Relaxed structures from a DFT study of atomic H adsorbed on Mo(110) precovered with 2.7 N(CH3)2 per nm²

They can include metastable forms and reference structures, such as a clean host or a free molecule. Learned potentials proposed many of the starting structures, and made any amorphous part.

A slab (C6H19Mo64N3), relaxed in rev-vdW-DF2 with the first 32 atoms held:
92
Lattice="10.9074 0 0 -3.6358 10.2836 0 0 0 22.5" pbc="T T F"
Mo 0 0 6
Mo 2.727 0 6
Mo 5.454 0 6
Mo 8.181 0 6
Mo -0.909 2.571 6
Mo 1.818 2.571 6
Mo 4.545 2.571 6
Mo 7.272 2.571 6
Mo -1.818 5.142 6
Mo 0.909 5.142 6
Mo 3.636 5.142 6
Mo 6.363 5.142 6
Mo -2.727 7.713 6
Mo 0 7.713 6
Mo 2.727 7.713 6
Mo 5.454 7.713 6
Mo 0.909 1.285 8.226
Mo 3.636 1.285 8.226
Mo 6.363 1.285 8.226
Mo 9.089 1.285 8.226
Mo 0 3.856 8.226
Mo 2.727 3.856 8.226
Mo 5.454 3.856 8.226
Mo 8.181 3.856 8.226
Mo -0.909 6.427 8.226
Mo 1.818 6.427 8.226
Mo 4.545 6.427 8.226
Mo 7.272 6.427 8.226
Mo -1.818 8.998 8.226
Mo 0.909 8.998 8.226
Mo 3.636 8.998 8.226
Mo 6.363 8.998 8.226
Mo 7.281 2.567 10.444
Mo -3.635 10.281 10.445
Mo 2.701 0.006 10.46
Mo 5.444 0.013 10.478
Mo 8.167 0.015 10.456
Mo -0.89 2.564 10.467
Mo 1.813 2.571 10.48
Mo 4.552 2.558 10.467
Mo -1.809 5.149 10.485
Mo 3.637 5.148 10.456
Mo 6.355 5.143 10.453
Mo 0.895 5.164 10.456
Mo -2.721 7.697 10.48
Mo -0.001 7.707 10.464
Mo 2.727 7.717 10.456
Mo 5.46 7.698 10.47
Mo 8.173 3.814 12.548
Mo 2.759 3.896 12.549
Mo 9.03 1.252 12.566
Mo 5.464 3.896 12.558
Mo 1.776 6.448 12.621
Mo 4.596 6.437 12.624
Mo 0.879 8.978 12.554
Mo 3.615 8.975 12.62
Mo 6.369 8.995 12.581
Mo -1.862 9.071 12.581
Mo 6.334 1.21 12.695
Mo 0.986 1.323 12.7
Mo 3.655 1.356 12.701
Mo -0.042 3.818 12.7
Mo -0.901 6.339 12.71
Mo 7.29 6.498 12.709
H 3.291 7.317 13.741
N 5.009 1.297 14.456
N 0.431 2.541 14.456
N -2.256 6.457 14.453
H 9.364 1.714 14.76
H 2.365 3.404 14.813
H 5.149 3.425 14.788
H 8.462 4.345 14.796
H -2.047 8.59 14.77
H 1.176 9.456 14.786
C 4.945 0.124 15.344
C -0.634 2.017 15.325
C 5.159 2.462 15.343
C -2.172 7.636 15.331
C 1.502 2.979 15.365
C 8.555 5.299 15.355
H 5.879 0.007 15.928
H -0.283 1.134 15.891
H 6.11 2.408 15.907
H 7.813 7.759 15.93
H 4.093 0.212 16.045
H 1.89 2.132 15.965
H -0.976 2.783 16.049
H -1.446 5.208 15.987
H 7.668 5.385 16.012
H -1.304 7.552 16.014
H 4.326 2.525 16.07
H 1.135 3.763 16.055

A slab (C6H19Mo64N3), relaxed in rev-vdW-DF2 with the first 32 atoms held:
92
Lattice="10.9074 0 0 -3.6358 10.2836 0 0 0 22.5" pbc="T T F"
Mo 0 0 6
Mo 2.727 0 6
Mo 5.454 0 6
Mo 8.181 0 6
Mo -0.909 2.571 6
Mo 1.818 2.571 6
Mo 4.545 2.571 6
Mo 7.272 2.571 6
Mo -1.818 5.142 6
Mo 0.909 5.142 6
Mo 3.636 5.142 6
Mo 6.363 5.142 6
Mo -2.727 7.713 6
Mo 0 7.713 6
Mo 2.727 7.713 6
Mo 5.454 7.713 6
Mo 0.909 1.285 8.226
Mo 3.636 1.285 8.226
Mo 6.363 1.285 8.226
Mo 9.089 1.285 8.226
Mo 0 3.856 8.226
Mo 2.727 3.856 8.226
Mo 5.454 3.856 8.226
Mo 8.181 3.856 8.226
Mo -0.909 6.427 8.226
Mo 1.818 6.427 8.226
Mo 4.545 6.427 8.226
Mo 7.272 6.427 8.226
Mo -1.818 8.998 8.226
Mo 0.909 8.998 8.226
Mo 3.636 8.998 8.226
Mo 6.363 8.998 8.226
Mo 2.714 0.002 10.439
Mo 9.994 2.577 10.443
Mo 3.637 5.139 10.45
Mo 5.444 0.015 10.468
Mo 8.184 0.003 10.479
Mo 10.888 0.007 10.464
Mo 1.831 2.562 10.459
Mo 4.555 2.556 10.479
Mo 7.294 2.564 10.462
Mo 6.359 5.146 10.462
Mo 0.906 5.152 10.467
Mo 9.076 5.155 10.477
Mo 0.01 7.713 10.46
Mo 2.73 7.704 10.456
Mo 5.464 7.692 10.454
Mo 8.169 7.703 10.488
Mo 3.623 8.949 12.546
Mo -1.833 9.056 12.548
Mo 0.955 1.32 12.565
Mo 8.221 3.802 12.574
Mo 0.012 3.854 12.586
Mo 2.72 3.886 12.596
Mo 5.449 3.9 12.557
Mo 1.823 6.38 12.62
Mo 4.575 6.43 12.608
Mo 0.867 8.971 12.573
Mo 6.334 1.223 12.697
Mo 3.667 1.338 12.692
Mo 9.009 1.255 12.696
Mo -0.937 6.364 12.723
Mo 7.265 6.523 12.71
Mo 6.397 9.051 12.708
H 0.552 7.289 13.743
N 9.563 0.045 14.459
N 4.991 1.309 14.458
N 8.603 6.41 14.457
H 0.631 0.87 14.764
H 5.139 3.447 14.756
H 8.416 4.274 14.764
H -2.108 8.519 14.801
H 1.264 9.476 14.822
H 3.989 9.476 14.814
C 10.629 0.569 15.329
C 5.044 2.497 15.326
C 8.517 5.228 15.329
C 4.859 0.157 15.367
C -2.202 7.565 15.36
C 4.853 9.897 15.367
H 3.904 0.202 15.922
H 10.278 1.453 15.893
H 4.117 2.602 15.924
H -1.476 5.114 15.943
H 8.104 0.464 15.964
H 5.91 2.44 16.014
H 7.637 5.3 15.997
H -1.312 7.474 16.014
H 7.802 7.658 15.995
H 5.687 0.129 16.102
H 5.216 9.113 16.06
H 7.332 10.086 16.053

A slab (C6H19Mo64N3), relaxed in rev-vdW-DF2 with the first 32 atoms held:
92
Lattice="10.9074 0 0 -3.6358 10.2836 0 0 0 22.5" pbc="T T F"
Mo 0 0 6
Mo 2.727 0 6
Mo 5.454 0 6
Mo 8.181 0 6
Mo -0.909 2.571 6
Mo 1.818 2.571 6
Mo 4.545 2.571 6
Mo 7.272 2.571 6
Mo -1.818 5.142 6
Mo 0.909 5.142 6
Mo 3.636 5.142 6
Mo 6.363 5.142 6
Mo -2.727 7.713 6
Mo 0 7.713 6
Mo 2.727 7.713 6
Mo 5.454 7.713 6
Mo 0.909 1.285 8.226
Mo 3.636 1.285 8.226
Mo 6.363 1.285 8.226
Mo 9.089 1.285 8.226
Mo 0 3.856 8.226
Mo 2.727 3.856 8.226
Mo 5.454 3.856 8.226
Mo 8.181 3.856 8.226
Mo -0.909 6.427 8.226
Mo 1.818 6.427 8.226
Mo 4.545 6.427 8.226
Mo 7.272 6.427 8.226
Mo -1.818 8.998 8.226
Mo 0.909 8.998 8.226
Mo 3.636 8.998 8.226
Mo 6.363 8.998 8.226
Mo 2.737 0.002 10.454
Mo 1.804 2.588 10.466
Mo 4.538 2.586 10.48
Mo 7.254 2.579 10.46
Mo 9.986 2.586 10.466
Mo -1.803 5.124 10.465
Mo 0.929 5.124 10.454
Mo 3.643 5.125 10.479
Mo 6.38 5.126 10.463
Mo -2.733 7.729 10.466
Mo -0.009 7.726 10.466
Mo 2.73 7.717 10.454
Mo 5.442 7.716 10.456
Mo -3.628 10.269 10.468
Mo 1.814 10.276 10.457
Mo 4.557 10.272 10.46
Mo 0.907 1.317 12.549
Mo -0.898 6.447 12.549
Mo 3.651 1.246 12.569
Mo 6.345 1.281 12.584
Mo 9.068 1.26 12.556
Mo 1.849 6.436 12.604
Mo 4.569 6.445 12.555
Mo 7.279 6.393 12.552
Mo 0.871 9.009 12.62
Mo 3.663 8.985 12.629
Mo 0.014 3.804 12.707
Mo 5.47 3.781 12.719
Mo 2.721 3.938 12.716
Mo 8.176 3.91 12.71
Mo -1.836 8.936 12.699
Mo 6.373 9.052 12.698
H 2.17 8.114 13.733
N -1.357 3.859 14.447
N 7.721 8.989 14.448
N 4.093 3.856 14.452
H 0.686 0.822 14.776
H 3.94 1.728 14.79
H 9.325 1.742 14.784
H -1.136 5.976 14.783
H 4.249 5.987 14.779
H 7.483 6.874 14.784
C 4.016 2.688 15.345
C 9.448 2.695 15.34
C -1.25 5.022 15.339
C 4.165 5.03 15.338
C 7.604 7.828 15.341
C -3.068 10.154 15.337
H -0.552 2.586 15.965
H 4.925 2.6 15.972
H 3.13 2.757 16.005
H 8.568 2.792 16.004
H -0.365 4.928 15.997
H 5.046 4.962 16.005
H 3.252 5.125 15.957
H 8.754 5.128 15.972
H -2.403 7.715 15.975
H 6.717 7.93 15.996
H -2.18 10.055 15.992
H 6.939 10.269 15.971

A slab (C6H19Mo64N3), relaxed in rev-vdW-DF2 with the first 32 atoms held:
92
Lattice="10.9074 0 0 -3.6358 10.2836 0 0 0 22.5" pbc="T T F"
Mo 0 0 6
Mo 2.727 0 6
Mo 5.454 0 6
Mo 8.181 0 6
Mo -0.909 2.571 6
Mo 1.818 2.571 6
Mo 4.545 2.571 6
Mo 7.272 2.571 6
Mo -1.818 5.142 6
Mo 0.909 5.142 6
Mo 3.636 5.142 6
Mo 6.363 5.142 6
Mo -2.727 7.713 6
Mo 0 7.713 6
Mo 2.727 7.713 6
Mo 5.454 7.713 6
Mo 0.909 1.285 8.226
Mo 3.636 1.285 8.226
Mo 6.363 1.285 8.226
Mo 9.089 1.285 8.226
Mo 0 3.856 8.226
Mo 2.727 3.856 8.226
Mo 5.454 3.856 8.226
Mo 8.181 3.856 8.226
Mo -0.909 6.427 8.226
Mo 1.818 6.427 8.226
Mo 4.545 6.427 8.226
Mo 7.272 6.427 8.226
Mo -1.818 8.998 8.226
Mo 0.909 8.998 8.226
Mo 3.636 8.998 8.226
Mo 6.363 8.998 8.226
Mo 1.828 2.57 10.441
Mo 9.083 5.147 10.447
Mo 1.82 10.282 10.446
Mo 2.714 0.011 10.457
Mo 8.156 0.006 10.459
Mo 10.895 0.013 10.477
Mo -0.902 2.56 10.469
Mo 4.564 2.562 10.465
Mo 7.267 2.567 10.48
Mo 0.898 5.145 10.457
Mo 3.646 5.148 10.485
Mo 6.355 5.161 10.455
Mo -2.727 7.711 10.451
Mo 0.005 7.704 10.47
Mo 2.738 7.694 10.487
Mo 5.458 7.706 10.463
Mo 0.024 3.894 12.549
Mo 8.203 3.916 12.549
Mo 3.583 1.252 12.563
Mo 2.715 3.817 12.552
Mo 7.252 6.43 12.611
Mo -0.897 6.48 12.632
Mo -1.843 8.99 12.587
Mo 0.871 9.011 12.6
Mo 6.36 8.957 12.562
Mo 3.607 9.058 12.572
Mo 0.874 1.23 12.695
Mo 6.441 1.312 12.693
Mo 9.119 1.348 12.695
Mo 5.408 3.804 12.7
Mo 4.563 6.331 12.712
Mo 1.861 6.466 12.712
H 0.538 7.342 13.789
N -0.446 1.31 14.459
N 5.888 2.526 14.453
N 3.239 6.444 14.453
H 3.383 8.587 14.741
H 3.916 1.696 14.764
H -0.343 3.442 14.776
H 7.824 3.388 14.803
H 3.082 4.337 14.812
H 6.661 9.471 14.804
C 4.827 2.001 15.326
C -0.306 2.484 15.337
C 3.299 7.635 15.313
C 10.408 0.143 15.357
C 6.962 2.964 15.358
C 3.14 5.297 15.366
H 0.432 0.046 15.948
H 5.181 1.118 15.89
H 0.652 2.449 15.891
H 2.377 7.737 15.919
H 7.352 2.117 15.956
H 6.599 3.749 16.049
H 4.031 5.23 16.023
H 2.235 5.376 15.999
H 4.176 7.587 15.986
H 9.551 0.225 16.053
H 9.776 2.536 16.074
H 4.488 2.767 16.051

A slab (C6H18Mo64N3), relaxed in rev-vdW-DF2 with the first 32 atoms held:
91
Lattice="10.9074 0 0 -3.6358 10.2836 0 0 0 22.5" pbc="T T F"
Mo 0 0 6
Mo 2.727 0 6
Mo 5.454 0 6
Mo 8.181 0 6
Mo -0.909 2.571 6
Mo 1.818 2.571 6
Mo 4.545 2.571 6
Mo 7.272 2.571 6
Mo -1.818 5.142 6
Mo 0.909 5.142 6
Mo 3.636 5.142 6
Mo 6.363 5.142 6
Mo -2.727 7.713 6
Mo 0 7.713 6
Mo 2.727 7.713 6
Mo 5.454 7.713 6
Mo 0.909 1.285 8.226
Mo 3.636 1.285 8.226
Mo 6.363 1.285 8.226
Mo 9.089 1.285 8.226
Mo 0 3.856 8.226
Mo 2.727 3.856 8.226
Mo 5.454 3.856 8.226
Mo 8.181 3.856 8.226
Mo -0.909 6.427 8.226
Mo 1.818 6.427 8.226
Mo 4.545 6.427 8.226
Mo 7.272 6.427 8.226
Mo -1.818 8.998 8.226
Mo 0.909 8.998 8.226
Mo 3.636 8.998 8.226
Mo 6.363 8.998 8.226
Mo 7.282 2.57 10.444
Mo -3.632 10.28 10.444
Mo 2.704 0.006 10.461
Mo 5.443 0.011 10.479
Mo 8.168 0.006 10.461
Mo -0.891 2.564 10.466
Mo 1.813 2.567 10.479
Mo 4.552 2.558 10.468
Mo -1.81 5.149 10.487
Mo 3.633 5.148 10.451
Mo 6.351 5.147 10.455
Mo 0.899 5.162 10.456
Mo -2.719 7.699 10.483
Mo 0.003 7.708 10.466
Mo 2.729 7.713 10.454
Mo 5.46 7.702 10.465
Mo 8.168 3.818 12.55
Mo 2.744 3.905 12.549
Mo 9.037 1.258 12.563
Mo 5.463 3.898 12.556
Mo 1.785 6.426 12.609
Mo 4.57 6.455 12.608
Mo 0.916 8.952 12.562
Mo 3.643 8.966 12.596
Mo 6.362 8.998 12.587
Mo -1.856 9.07 12.579
Mo 6.338 1.224 12.687
Mo 0.988 1.318 12.697
Mo 3.666 1.345 12.695
Mo -0.044 3.81 12.703
Mo -0.9 6.332 12.707
Mo 7.285 6.498 12.704
N -2.261 6.45 14.446
N 5.017 1.3 14.453
N 0.426 2.529 14.456
H 9.357 1.703 14.755
H 2.362 3.385 14.819
H 5.117 3.433 14.775
H 8.471 4.337 14.794
H -2.064 8.585 14.758
H 1.222 9.459 14.794
C 4.972 0.131 15.347
C -0.642 2.006 15.322
C 5.152 2.472 15.334
C -2.177 7.631 15.32
C 1.496 2.964 15.368
C 8.558 5.294 15.351
H 5.906 0.034 15.933
H -0.294 1.123 15.889
H 6.108 2.438 15.89
H 7.811 7.749 15.927
H 4.117 0.209 16.048
H 1.88 2.115 15.969
H 9.922 2.773 16.044
H -1.443 5.21 15.983
H 7.67 5.375 16.007
H -1.304 7.554 15.997
H 4.323 2.522 16.067
H 1.131 3.75 16.057
